Relaxed point defects in ZrSn2O6 (P42/mnm)

Each is one defect in a periodic cell, named by the atoms that it adds and removes. Nearby atoms may have rearranged, and its site needn't be the most stable one. Unless it was free, the lattice is the bulk crystal's, which may come from another functional.

Zr in place of one O atom (O47Sn16Zr9, charge +4), loosely relaxed in r2SCAN:
72
Lattice="9.6064 0 0 0 9.6064 0 0 0 9.6621" pbc="T T T"
Zr 4.679 0.129 0.024
O 6.192 1.556 0.014
Zr 4.796 4.774 0.024
O 8.206 8.105 0.033
O 3.196 8.253 0.022
O 3.381 3.219 0.216
O 8.653 1.037 1.405
Sn 7.231 2.525 1.539
Sn 7.107 7.093 1.53
O 5.734 8.595 1.481
O 0.904 3.959 1.584
O 8.581 5.718 1.617
O 3.884 5.822 1.613
Sn 2.4 7.201 1.596
O 5.82 3.968 1.656
Sn 2.19 2.372 1.768
O 3.762 0.701 1.901
O 1.084 8.952 1.916
Sn 9.069 0.054 3.066
O 6.486 1.394 3.116
O 3.421 3.422 3.132
O 1.412 6.273 3.119
O 7.922 8.106 3.124
O 8.173 3.326 3.223
Sn 9.545 4.818 3.179
Sn 4.829 4.863 3.207
Sn 5.17 9.497 3.172
O 6.188 6.323 3.256
O 3.347 8.079 3.368
Zr 2.298 0.186 3.79
O 0.836 8.622 4.635
O 3.978 0.98 4.666
O 8.59 0.909 4.793
Zr 7.124 2.457 4.85
O 1.023 4.089 4.836
O 8.696 5.737 4.823
Zr 2.681 2.975 4.941
O 5.653 3.881 4.87
O 3.689 5.432 4.916
Zr 2.236 6.842 4.899
Zr 7.234 7.171 4.892
O 5.793 8.705 4.888
O 1.605 1.324 5.592
Sn 0.02 0.059 6.333
O 3.285 8.12 6.286
O 8.156 3.301 6.423
Sn 4.774 9.587 6.439
O 6.223 1.46 6.462
Sn 9.524 4.791 6.476
Sn 4.885 4.868 6.546
O 6.228 6.346 6.468
O 8.178 8.184 6.452
O 1.366 6.262 6.589
O 3.429 3.384 6.709
O 1.038 8.802 7.87
O 3.735 0.912 7.961
O 8.76 0.97 7.991
O 0.938 3.814 8.025
O 8.595 5.763 8.004
Sn 2.434 7.279 8.04
Sn 7.209 2.361 8.052
O 5.773 3.865 8.066
O 3.828 5.776 8.092
Sn 7.199 7.31 8.068
O 5.668 8.708 8.09
Sn 2.469 2.493 8.24
O 8.133 3.366 9.588
Zr 9.565 4.878 9.623
O 6.262 6.264 9.571
O 1.351 6.477 9.648
Zr 0.113 9.535 9.569
O 1.518 1.438 9.658

Zr in place of one O atom (O47Sn16Zr9, charge +6), loosely relaxed in r2SCAN:
72
Lattice="9.6064 0 0 0 9.6064 0 0 0 9.6621" pbc="T T T"
O 6.18 1.51 0.048
O 1.57 1.494 0.096
O 3.195 8.191 0.109
O 8.216 8.152 0.079
Sn 2.538 2.726 1.413
O 8.7 1.104 1.543
Sn 2.379 6.98 1.53
O 5.719 8.605 1.52
Sn 7.203 2.516 1.567
O 0.925 3.881 1.621
O 3.814 5.606 1.598
O 8.631 5.719 1.64
Sn 7.151 7.099 1.562
O 5.691 3.857 1.651
O 3.679 0.865 1.844
O 0.987 8.973 1.903
Sn 9.005 0.048 3.179
O 6.503 1.396 3.186
O 3.286 3.278 3.164
O 8.11 3.383 3.22
Sn 4.807 4.816 3.21
Sn 9.564 4.795 3.207
O 1.394 6.316 3.152
O 6.195 6.275 3.229
O 3.416 8.03 3.231
O 7.898 8.097 3.186
Sn 5.23 9.518 3.201
Zr 2.386 0.032 3.277
O 0.998 8.866 4.634
O 3.727 0.886 4.652
O 8.741 1.068 4.837
O 0.99 3.952 4.82
O 3.695 5.511 4.843
O 8.724 5.722 4.846
Zr 7.164 2.536 4.893
O 5.597 3.865 4.851
Zr 2.246 6.921 4.944
Zr 7.201 7.088 4.911
O 5.743 8.667 4.896
Zr 2.65 2.834 5.053
O 1.527 1.568 6.299
O 3.292 8.095 6.337
Sn 0.049 0.099 6.406
O 6.188 1.447 6.415
O 8.217 8.212 6.392
Sn 4.743 9.568 6.426
O 8.134 3.317 6.478
Sn 9.557 4.755 6.486
Sn 4.845 4.915 6.511
O 6.246 6.344 6.504
O 1.38 6.243 6.571
O 3.436 3.445 6.683
O 3.76 0.865 7.973
O 8.699 0.974 8.047
O 5.812 3.897 7.991
O 8.621 5.784 8.001
O 1.016 8.79 7.968
Sn 2.33 2.344 8.05
Sn 7.143 2.338 8.054
O 0.908 3.819 8.066
O 3.879 5.851 8.089
Sn 2.411 7.272 8.067
Sn 7.282 7.343 8.057
O 5.719 8.696 8.062
O 3.464 3.316 9.476
Zr 0.057 0.026 9.611
Zr 4.742 0.022 9.606
O 8.052 3.362 9.604
Zr 4.931 4.82 9.584
Zr 9.491 4.833 9.604
O 6.327 6.311 9.583
O 1.348 6.363 9.604

Zr in place of one O atom (O47Sn16Zr9, charge -2), loosely relaxed in r2SCAN:
72
Lattice="9.6064 0 0 0 9.6064 0 0 0 9.6621" pbc="T T T"
Zr 4.693 0.047 0.012
Zr 0.068 9.551 0.023
O 3.308 3.275 0.076
O 5.997 8.681 1.17
O 8.404 0.925 1.337
Sn 7.142 2.5 1.546
O 0.884 4.032 1.532
Sn 2.348 7.045 1.53
Sn 2.183 2.463 1.647
O 3.885 5.735 1.566
Sn 7.244 7.188 1.553
O 1.145 8.714 1.603
O 3.779 0.68 1.697
O 5.831 4.02 1.692
O 8.578 5.703 1.682
Zr 2.28 0.189 3.228
Sn 9.199 0.5 3.218
O 6.378 1.563 3.181
O 8.262 3.2 3.196
O 3.448 3.521 3.187
Sn 9.558 4.766 3.22
Sn 4.84 4.968 3.238
O 1.372 6.193 3.188
O 6.239 6.432 3.224
O 3.221 7.885 3.185
O 8.084 8.286 3.159
Sn 5.292 9.306 3.158
Zr 2.601 2.701 4.83
O 0.925 3.904 4.823
O 5.738 3.98 4.835
O 8.645 5.68 4.827
O 3.693 0.913 4.862
Zr 7.071 2.434 4.901
O 3.86 5.726 4.895
Zr 2.295 7.095 4.857
Zr 7.35 7.333 4.892
O 1.082 8.764 4.879
O 8.369 0.826 5.081
O 5.965 8.702 5.239
O 1.396 1.635 6.427
Sn 9.564 4.762 6.441
O 6.301 6.291 6.444
O 3.364 8.05 6.432
Sn 4.697 0.015 6.454
Sn 0.083 0.084 6.458
O 6.061 1.606 6.49
O 8.148 3.302 6.465
Sn 4.85 4.885 6.482
O 1.407 6.211 6.508
O 8.37 8.062 6.52
O 3.419 3.391 6.603
O 3.732 0.897 8.011
O 5.804 3.915 8.011
O 8.564 5.718 7.951
Sn 2.415 7.212 8.032
Sn 7.173 7.273 8.043
O 1.033 8.736 8.011
O 5.761 8.744 8.041
O 8.575 0.86 8.058
Sn 2.347 2.43 8.063
Sn 7.177 2.352 8.053
O 0.908 3.921 8.068
O 3.86 5.737 8.083
O 1.341 1.529 9.541
O 8.088 3.358 9.614
Zr 4.828 4.723 9.649
Zr 9.47 4.899 9.597
O 6.325 6.215 9.621
O 1.4 6.294 9.57
O 8.351 7.922 9.618
O 3.344 8.053 9.636
O 6.043 1.708 9.651

Zr in place of one O atom (O47Sn16Zr9, charge +3, atomic moments summing to 0.8 μB), loosely relaxed in r2SCAN:
72
Lattice="9.6064 0 0 0 9.6064 0 0 0 9.6621" pbc="T T T"
O 1.492 1.467 0.026
O 3.378 3.265 0.002
O 8.259 8.018 0.013
O 3.331 8.1 0.012
O 8.431 0.953 1.291
Sn 7.143 2.504 1.53
Sn 2.402 7.045 1.533
O 5.786 8.661 1.507
Sn 2.356 2.558 1.592
O 0.91 3.958 1.581
O 3.877 5.705 1.594
Sn 7.201 7.19 1.589
O 5.776 3.953 1.685
O 8.597 5.713 1.676
O 1.178 8.747 1.671
O 3.737 0.748 1.828
Sn 9.04 0.48 3.169
O 6.413 1.415 3.168
O 8.218 3.204 3.206
O 3.391 3.406 3.171
Sn 9.565 4.772 3.205
Sn 4.839 4.91 3.22
O 1.431 6.252 3.16
O 3.404 8.03 3.24
O 8.05 8.285 3.162
Sn 5.103 9.499 3.189
Zr 2.15 0.061 3.276
O 6.233 6.38 3.254
O 3.686 0.873 4.636
O 0.989 3.936 4.817
O 5.665 3.916 4.835
O 8.698 5.71 4.818
O 1.149 8.763 4.846
Zr 7.107 2.47 4.906
O 3.765 5.562 4.872
Zr 2.282 6.959 4.909
Zr 7.338 7.281 4.859
O 5.772 8.74 4.895
Zr 2.668 2.809 4.986
O 8.429 0.877 5.067
O 1.499 1.595 6.32
Sn 0.074 0.074 6.436
O 6.268 6.386 6.422
O 3.387 8.035 6.389
Sn 4.723 9.576 6.434
O 6.074 1.529 6.457
O 8.128 3.318 6.454
Sn 9.556 4.758 6.462
Sn 4.896 4.922 6.495
O 1.404 6.22 6.542
O 8.263 8.142 6.482
O 3.455 3.42 6.647
O 3.729 0.871 7.981
O 5.827 3.921 8.001
O 8.596 5.743 7.972
Sn 2.434 7.227 8.048
O 1.038 8.745 7.975
O 8.675 0.932 8.052
Sn 7.173 2.341 8.051
Sn 2.334 2.394 8.079
O 0.902 3.854 8.062
O 3.88 5.773 8.078
Sn 7.211 7.276 8.057
O 5.751 8.737 8.066
Zr 4.704 0.047 9.629
O 8.059 3.38 9.604
Zr 4.872 4.765 9.622
Zr 9.484 4.88 9.612
O 1.399 6.326 9.597
O 6.3 6.288 9.639
Zr 0.06 9.543 9.639
O 6.064 1.628 9.652

Zr in place of one O atom (O47Sn16Zr9, charge +1, atomic moments summing to 0.7 μB), loosely relaxed in r2SCAN:
72
Lattice="9.6064 0 0 0 9.6064 0 0 0 9.6621" pbc="T T T"
O 3.322 3.249 0.069
O 8.412 0.93 1.304
Sn 7.15 2.494 1.539
Sn 2.418 7.089 1.541
O 5.835 8.646 1.508
O 0.895 4.04 1.551
O 3.898 5.747 1.59
Sn 7.195 7.172 1.576
O 1.186 8.739 1.619
Sn 2.195 2.491 1.65
O 5.793 3.959 1.689
O 8.587 5.722 1.673
O 3.843 0.676 1.819
Zr 2.14 0.163 3.239
Sn 9.059 0.435 3.199
O 6.42 1.403 3.179
O 8.22 3.22 3.202
O 3.421 3.489 3.189
Sn 9.572 4.797 3.198
Sn 4.838 4.925 3.236
O 1.439 6.267 3.169
O 6.242 6.37 3.248
O 3.42 8.049 3.241
O 8.052 8.242 3.177
Sn 5.111 9.456 3.201
O 3.785 0.859 4.659
O 0.962 3.932 4.797
O 5.707 3.94 4.847
O 8.687 5.703 4.815
Zr 7.115 2.467 4.899
Zr 2.618 2.727 4.872
O 3.836 5.679 4.888
Zr 2.313 7.045 4.884
Zr 7.325 7.263 4.874
O 5.796 8.719 4.917
O 1.144 8.77 4.876
O 8.388 0.856 5.094
Sn 0.081 0.073 6.442
O 1.471 1.591 6.38
Sn 9.579 4.763 6.444
O 6.255 6.352 6.437
O 3.397 8.061 6.427
Sn 4.734 9.598 6.438
O 6.076 1.554 6.465
O 8.139 3.322 6.458
Sn 4.857 4.887 6.491
O 1.425 6.229 6.506
O 8.262 8.121 6.48
O 3.427 3.376 6.594
O 8.593 5.748 7.945
O 3.759 0.886 8.003
O 8.624 0.893 8.047
O 5.802 3.905 8.014
Sn 2.43 7.221 8.047
O 1.008 8.703 7.986
Sn 7.181 2.345 8.052
Sn 2.344 2.411 8.069
O 0.918 3.904 8.055
O 3.85 5.733 8.082
Sn 7.188 7.262 8.056
O 5.769 8.747 8.063
O 1.401 1.484 9.571
O 8.078 3.377 9.607
Zr 4.825 4.726 9.648
Zr 9.489 4.906 9.599
O 1.415 6.328 9.605
O 6.286 6.253 9.629
O 3.365 8.09 9.647
Zr 4.703 0.06 9.661
O 6.072 1.644 9.652
O 8.258 7.989 9.659
Zr 0.059 9.546 9.653

Zr in place of one O atom (O47Sn16Zr9, charge +5, atomic moments summing to 0.6 μB), loosely relaxed in r2SCAN:
72
Lattice="9.6064 0 0 0 9.6064 0 0 0 9.6621" pbc="T T T"
O 1.556 1.448 0.022
O 6.188 1.546 0.021
O 3.181 8.264 0.045
O 3.429 3.25 0.097
O 8.214 8.127 0.058
O 8.669 1.067 1.434
Sn 7.224 2.531 1.545
Sn 7.116 7.091 1.543
O 5.701 8.597 1.5
Sn 2.367 2.456 1.628
O 0.915 3.873 1.617
O 5.79 3.953 1.645
O 8.597 5.699 1.615
O 3.872 5.8 1.615
Sn 2.399 7.192 1.599
O 3.685 0.758 1.91
O 1.079 9.026 1.972
Sn 9.018 0.045 3.081
O 6.483 1.391 3.118
O 3.392 3.384 3.118
O 1.405 6.273 3.113
O 7.914 8.082 3.13
O 8.157 3.333 3.232
Sn 9.548 4.801 3.188
Sn 4.826 4.856 3.197
Sn 5.148 9.52 3.181
O 6.194 6.306 3.253
O 3.337 8.089 3.376
Zr 2.272 0.168 3.79
O 3.964 0.975 4.66
O 0.825 8.611 4.656
O 8.597 0.918 4.799
O 1.037 4.09 4.842
O 8.705 5.734 4.829
Zr 7.118 2.461 4.859
O 5.622 3.864 4.856
O 3.678 5.413 4.893
Zr 2.218 6.826 4.912
Zr 7.225 7.151 4.898
O 5.791 8.7 4.879
Zr 2.694 2.974 4.959
O 1.595 1.338 5.581
Sn 0.011 0.052 6.342
O 3.274 8.116 6.278
O 8.148 3.304 6.425
Sn 4.774 9.574 6.428
O 6.219 1.452 6.467
Sn 9.524 4.783 6.483
Sn 4.886 4.877 6.536
O 6.237 6.345 6.482
O 8.177 8.184 6.455
O 1.362 6.255 6.607
O 3.447 3.388 6.708
O 3.724 0.886 7.946
O 1.038 8.822 7.89
O 8.766 0.983 8
O 0.936 3.785 8.02
O 8.61 5.756 8.027
Sn 2.421 7.288 8.05
Sn 7.198 2.365 8.054
O 5.79 3.887 8.054
O 3.839 5.806 8.078
Sn 7.232 7.317 8.073
O 5.674 8.699 8.088
Sn 2.455 2.457 8.183
O 8.125 3.365 9.593
Zr 9.571 4.858 9.629
O 6.28 6.293 9.575
Zr 0.102 9.572 9.584
Zr 4.71 0.094 9.654
Zr 4.831 4.821 9.653
O 1.356 6.46 9.661

Zr in place of one O atom (O47Sn16Zr9, charge -1, atomic moments summing to 0.7 μB), loosely relaxed in r2SCAN:
72
Lattice="9.6064 0 0 0 9.6064 0 0 0 9.6621" pbc="T T T"
Zr 4.698 0.056 0.007
Zr 0.063 9.547 0.001
O 3.31 3.274 0.066
O 6.005 8.687 1.164
O 8.426 0.927 1.335
Sn 7.156 2.505 1.542
O 0.889 4.031 1.535
Sn 2.352 7.06 1.538
Sn 7.236 7.178 1.545
O 3.873 5.736 1.579
O 1.15 8.746 1.619
O 3.761 0.667 1.697
Sn 2.206 2.484 1.652
O 5.824 4.014 1.691
O 8.566 5.693 1.674
Sn 5.308 9.301 3.141
Zr 2.288 0.177 3.242
Sn 9.183 0.453 3.204
O 6.392 1.55 3.169
O 8.259 3.204 3.201
O 3.447 3.505 3.207
Sn 9.55 4.765 3.211
Sn 4.842 4.962 3.238
O 1.359 6.208 3.163
O 6.233 6.434 3.227
O 3.207 7.897 3.221
O 8.078 8.275 3.152
O 3.646 0.91 4.843
O 0.946 3.92 4.82
O 5.731 3.978 4.841
O 8.666 5.691 4.827
Zr 7.07 2.428 4.894
Zr 2.622 2.739 4.885
O 3.828 5.692 4.896
Zr 2.256 7.04 4.872
Zr 7.342 7.325 4.894
O 1.124 8.771 4.879
O 8.394 0.835 5.069
O 5.971 8.718 5.226
Sn 4.692 0.003 6.445
O 1.398 1.644 6.411
Sn 9.55 4.755 6.448
O 6.307 6.302 6.44
O 3.363 8.036 6.413
Sn 0.085 0.079 6.451
O 6.051 1.6 6.48
O 8.141 3.298 6.459
Sn 4.865 4.904 6.487
O 1.398 6.207 6.534
O 8.374 8.065 6.514
O 3.419 3.407 6.61
O 3.724 0.897 7.997
Sn 7.171 2.35 8.049
O 5.797 3.915 8.011
O 8.561 5.718 7.954
Sn 2.427 7.219 8.042
Sn 7.178 7.282 8.043
O 1.047 8.744 8
O 5.749 8.741 8.037
O 8.585 0.865 8.051
Sn 2.334 2.418 8.076
O 0.911 3.91 8.065
O 3.861 5.742 8.083
O 1.352 1.525 9.575
O 8.089 3.359 9.605
Zr 9.474 4.901 9.597
O 6.319 6.22 9.612
O 1.397 6.312 9.584
O 8.354 7.921 9.619
O 6.049 1.706 9.651
Zr 4.836 4.729 9.651
O 3.344 8.058 9.654

Sn in place of one O atom (O47Sn17Zr8, charge +2), loosely relaxed in r2SCAN:
72
Lattice="9.6064 0 0 0 9.6064 0 0 0 9.6621" pbc="T T T"
O 1.538 1.44 0.049
O 3.36 8.134 0.007
O 8.193 8.055 0.041
O 8.475 1.056 1.243
Sn 7.143 2.555 1.51
Sn 2.52 2.453 1.586
O 0.94 3.793 1.627
O 8.675 5.689 1.644
O 3.905 5.798 1.62
Sn 2.412 7.145 1.558
Sn 7.178 7.093 1.586
O 5.744 8.585 1.607
O 1.072 8.689 1.566
O 4.043 0.994 1.654
O 5.665 3.881 1.669
Sn 1.609 0.256 3.21
Sn 8.58 0.379 3.202
O 6.563 1.283 3.172
O 8.143 3.294 3.203
O 3.318 3.435 3.188
Sn 0.03 4.756 3.207
Sn 4.778 4.884 3.225
O 1.499 6.238 3.176
O 6.286 6.203 3.241
O 8.004 8.08 3.175
O 3.187 8.337 3.205
Sn 4.929 9.566 3.206
O 3.937 0.969 4.754
O 0.979 3.839 4.814
O 5.542 3.834 4.837
O 8.746 5.693 4.818
O 5.759 8.664 4.832
Zr 7.13 2.557 4.933
O 3.865 5.747 4.851
Zr 2.316 7.099 4.896
Zr 7.267 7.164 4.88
O 1.062 8.742 4.913
Zr 2.674 2.641 4.965
O 8.415 0.976 5.167
Sn 0.045 0.05 6.45
O 1.535 1.515 6.357
O 3.399 8.105 6.423
O 8.238 8.109 6.45
Sn 4.812 9.587 6.428
O 6.125 1.558 6.481
O 8.099 3.426 6.469
Sn 0.027 4.77 6.452
Sn 4.829 4.899 6.487
O 1.471 6.229 6.504
O 6.296 6.273 6.467
O 3.378 3.435 6.61
O 3.814 0.875 8.012
O 8.698 0.979 8.035
Sn 7.195 2.387 8.046
O 0.922 3.792 8.034
O 5.765 3.91 8.016
O 8.715 5.752 8.017
O 0.994 8.711 7.999
O 5.831 8.692 8.021
Sn 2.372 2.336 8.081
O 3.871 5.804 8.059
Sn 7.279 7.218 8.058
Sn 2.436 7.262 8.055
O 6.158 1.6 9.62
O 3.336 3.339 9.628
O 8.045 3.457 9.594
Zr 0.017 4.802 9.64
Zr 4.821 4.802 9.611
O 1.488 6.281 9.622
O 6.305 6.254 9.618
Zr 0.021 9.574 9.65
Zr 4.84 9.599 9.626

Sn in place of one O atom (O47Sn17Zr8, charge +4), loosely relaxed in r2SCAN:
72
Lattice="9.6064 0 0 0 9.6064 0 0 0 9.6621" pbc="T T T"
O 6.213 1.507 0.032
O 1.549 1.465 0.072
O 8.197 8.127 0.06
O 3.231 8.195 0.052
Sn 2.494 2.616 1.502
O 5.739 8.602 1.548
O 8.682 1.045 1.554
Sn 7.194 2.489 1.578
O 0.924 3.861 1.622
O 5.699 3.87 1.646
O 3.852 5.742 1.609
O 8.646 5.721 1.635
Sn 2.368 7.117 1.579
Sn 7.156 7.102 1.563
O 3.813 0.9 1.774
O 0.973 8.786 1.817
Sn 9.058 0.025 3.207
Sn 2.187 0.329 3.237
O 6.466 1.378 3.19
O 3.316 3.378 3.171
O 8.122 3.366 3.211
Sn 4.793 4.845 3.208
Sn 9.582 4.792 3.208
O 1.446 6.258 3.182
O 6.223 6.26 3.218
O 7.947 8.065 3.188
O 3.313 8.226 3.213
Sn 5.106 9.525 3.209
O 3.84 0.908 4.676
O 0.924 8.773 4.665
O 0.962 3.9 4.817
O 5.622 3.881 4.842
O 3.792 5.659 4.847
O 8.701 5.699 4.837
O 8.673 1.014 4.873
Zr 7.158 2.513 4.875
Zr 2.297 7.048 4.9
Zr 7.189 7.093 4.902
O 5.746 8.646 4.882
Zr 2.597 2.725 4.978
O 1.524 1.51 6.346
Sn 0.038 0.062 6.413
O 6.205 1.461 6.431
O 3.296 8.147 6.389
O 8.204 8.175 6.405
Sn 4.767 9.587 6.424
O 8.132 3.332 6.473
Sn 9.577 4.768 6.465
Sn 4.831 4.881 6.495
O 1.41 6.256 6.508
O 6.261 6.3 6.512
O 3.395 3.419 6.606
O 3.813 0.911 7.995
O 8.694 0.959 8.047
O 0.922 3.825 8.045
O 5.77 3.878 8.018
O 8.655 5.772 8.01
O 0.981 8.735 7.983
O 5.742 8.685 8.047
Sn 2.351 2.352 8.059
Sn 7.166 2.36 8.057
O 3.865 5.819 8.063
Sn 2.404 7.247 8.063
Sn 7.274 7.3 8.057
Zr 4.768 0.009 9.623
O 3.383 3.34 9.557
O 8.083 3.352 9.626
Zr 4.865 4.822 9.617
Zr 9.544 4.825 9.623
O 1.404 6.338 9.638
O 6.315 6.285 9.59
Zr 0.049 9.604 9.626

Sn in place of one O atom (O47Sn17Zr8, charge +6), loosely relaxed in r2SCAN:
72
Lattice="9.6064 0 0 0 9.6064 0 0 0 9.6621" pbc="T T T"
O 6.16 1.519 0.049
O 1.563 1.508 0.092
O 8.239 8.147 0.083
O 3.211 8.188 0.094
Sn 2.545 2.72 1.429
O 8.686 1.093 1.544
O 5.748 8.625 1.513
Sn 7.192 2.506 1.571
O 0.928 3.87 1.632
O 5.696 3.862 1.648
O 3.811 5.597 1.596
O 8.624 5.703 1.636
Sn 2.405 7.001 1.551
Sn 7.166 7.102 1.56
O 3.631 0.873 1.884
O 1.002 8.985 1.928
Sn 8.985 0.062 3.193
O 6.489 1.37 3.193
O 3.294 3.306 3.171
O 8.114 3.365 3.213
Sn 4.812 4.816 3.21
Sn 9.557 4.796 3.208
O 1.387 6.316 3.164
O 6.183 6.293 3.217
O 3.447 8.008 3.204
O 7.93 8.072 3.193
Sn 5.192 9.492 3.199
Sn 2.352 0.04 3.28
O 3.688 0.875 4.603
O 0.994 8.899 4.605
O 0.977 3.944 4.819
O 5.637 3.901 4.85
O 3.708 5.515 4.849
O 8.686 5.688 4.849
O 8.731 1.074 4.853
Zr 7.163 2.539 4.888
Zr 2.287 6.929 4.927
Zr 7.192 7.077 4.907
O 5.744 8.671 4.902
Zr 2.625 2.817 5.036
O 1.521 1.564 6.318
O 3.293 8.105 6.347
Sn 0.044 0.111 6.414
O 6.162 1.459 6.409
O 8.235 8.203 6.379
Sn 4.75 9.558 6.436
O 8.138 3.306 6.486
Sn 9.558 4.757 6.485
Sn 4.848 4.909 6.51
O 1.372 6.262 6.541
O 6.241 6.355 6.52
O 3.452 3.418 6.653
O 3.764 0.858 7.977
O 5.812 3.907 7.998
O 8.635 5.774 8.011
O 1.009 8.793 7.973
O 8.679 0.966 8.052
Sn 2.35 2.35 8.051
Sn 7.131 2.345 8.056
O 0.932 3.832 8.059
O 3.86 5.838 8.08
Sn 2.388 7.262 8.068
Sn 7.312 7.334 8.058
O 5.749 8.699 8.058
O 3.479 3.301 9.487
Zr 0.054 0.051 9.61
O 8.063 3.347 9.609
Zr 4.921 4.834 9.588
Zr 9.511 4.816 9.614
O 6.321 6.326 9.581
O 1.354 6.368 9.633
Zr 4.763 9.6 9.592

Sn in place of one O atom (O47Sn17Zr8, charge -2), loosely relaxed in r2SCAN:
72
Lattice="9.6064 0 0 0 9.6064 0 0 0 9.6621" pbc="T T T"
O 1.044 8.532 1.221
O 8.602 5.895 1.312
O 3.924 0.877 1.523
Sn 7.129 2.36 1.535
O 0.987 3.995 1.508
Sn 2.537 7.168 1.543
O 8.742 1.097 1.594
Sn 2.37 2.331 1.593
O 5.811 3.907 1.577
Sn 7.128 7.21 1.555
O 5.69 8.618 1.649
O 3.939 5.741 1.678
O 6.106 1.405 3.096
O 1.248 6.689 3.112
O 8.164 8.045 3.138
O 8.019 3 3.246
O 3.5 3.433 3.188
Sn 4.956 4.809 3.23
Sn 9.406 4.968 3.166
O 6.34 6.261 3.237
O 3.231 8.139 3.244
Sn 0.454 8.777 3.202
Sn 4.667 9.565 3.194
Sn 0.216 1.832 3.423
O 3.802 0.997 4.795
Zr 6.931 2.135 4.85
O 3.989 5.729 4.833
O 5.724 8.818 4.817
Zr 2.556 2.741 4.856
O 5.761 3.857 4.875
Zr 7.256 7.354 4.887
O 8.492 0.853 4.992
O 1.437 4.52 4.984
Zr 2.254 6.774 4.97
O 8.709 6.021 5.122
O 0.931 8.393 5.167
O 1.475 1.559 6.345
O 8.121 3.324 6.32
O 6.246 6.337 6.426
O 3.333 8.033 6.389
Sn 4.662 9.567 6.411
Sn 0.042 0.045 6.465
Sn 4.902 4.845 6.469
Sn 9.56 4.811 6.455
O 6.092 1.483 6.583
O 3.475 3.348 6.563
O 8.068 8.289 6.55
O 1.433 6.254 6.731
O 3.765 0.856 8.028
O 8.676 1.015 7.989
Sn 2.371 2.386 8.025
Sn 7.265 2.469 8.006
O 0.892 3.82 7.972
O 3.895 5.757 8.011
O 8.602 5.756 8.033
O 5.681 8.637 7.952
O 5.823 3.922 8.058
Sn 7.19 7.226 8.053
Sn 2.432 7.294 8.087
O 0.961 8.734 8.057
O 1.424 1.488 9.526
O 6.3 1.478 9.57
O 3.35 3.276 9.638
O 8.125 3.34 9.647
Zr 0.058 4.815 9.636
Zr 4.744 4.804 9.634
O 1.654 6.192 9.632
O 6.174 6.338 9.617
O 3.468 8.073 9.64
O 7.96 8.292 9.641
Zr 4.868 9.598 9.607
Zr 9.539 0.082 9.657

Sn in place of one O atom (O47Sn17Zr8, charge -4), loosely relaxed in r2SCAN:
72
Lattice="9.6064 0 0 0 9.6064 0 0 0 9.6621" pbc="T T T"
O 8.09 3.458 0.015
O 4.151 1.216 1.309
O 8.549 1.016 1.373
O 3.806 5.71 1.366
O 0.879 8.49 1.438
O 5.781 8.581 1.437
Sn 2.42 2.299 1.646
Sn 7.145 2.506 1.581
O 0.866 3.811 1.622
O 8.637 5.701 1.63
Sn 7.185 7.124 1.568
Sn 2.386 7.168 1.562
O 5.738 3.983 1.696
O 6.402 1.376 3.094
O 3.392 3.624 3.091
O 1.327 6.189 3.118
O 8.029 8.243 3.056
Sn 4.902 9.458 3.141
Sn 9.205 0.28 3.206
Sn 9.525 4.695 3.228
Sn 4.663 5.246 3.217
O 3.615 7.329 3.235
O 8.093 3.259 3.27
O 6.333 6.361 3.276
Sn 2.201 0.436 3.727
O 0.983 3.866 4.819
O 5.597 4.02 4.794
O 8.69 5.7 4.83
Zr 2.126 7.193 4.759
Zr 6.743 2.299 4.899
Zr 2.873 2.913 4.916
Zr 7.57 7.457 4.91
O 5.895 8.715 4.94
O 8.318 0.855 5.017
O 3.59 5.548 4.996
O 0.272 8.235 5.003
O 4.527 1.551 5.089
O 3.28 8.191 6.313
Sn 9.601 0.101 6.436
O 1.517 1.521 6.395
O 8.07 3.357 6.352
Sn 9.576 4.747 6.429
O 6.357 6.316 6.357
Sn 4.829 9.604 6.426
Sn 4.861 4.972 6.476
O 1.449 6.203 6.537
O 6.349 1.4 6.703
O 8.083 8.247 6.708
O 3.362 3.508 6.767
O 3.829 0.897 7.977
O 0.832 3.78 8.031
O 5.818 3.927 7.964
O 8.632 5.698 8.017
Sn 2.452 7.26 8.008
O 5.662 8.559 7.988
O 0.975 8.688 7.967
O 8.774 1.036 8.051
Sn 2.333 2.312 8.073
Sn 7.339 2.478 8.056
O 3.973 5.883 8.078
Sn 7.133 7.134 8.076
Zr 4.849 0.046 9.603
O 1.457 1.403 9.628
O 6.295 1.612 9.578
O 3.196 3.355 9.64
Zr 4.815 4.629 9.646
O 1.505 6.253 9.567
O 8.111 8.051 9.629
Zr 0.063 4.808 9.659
O 6.287 6.167 9.657
O 3.287 8.2 9.659
Zr 0.018 9.517 9.652
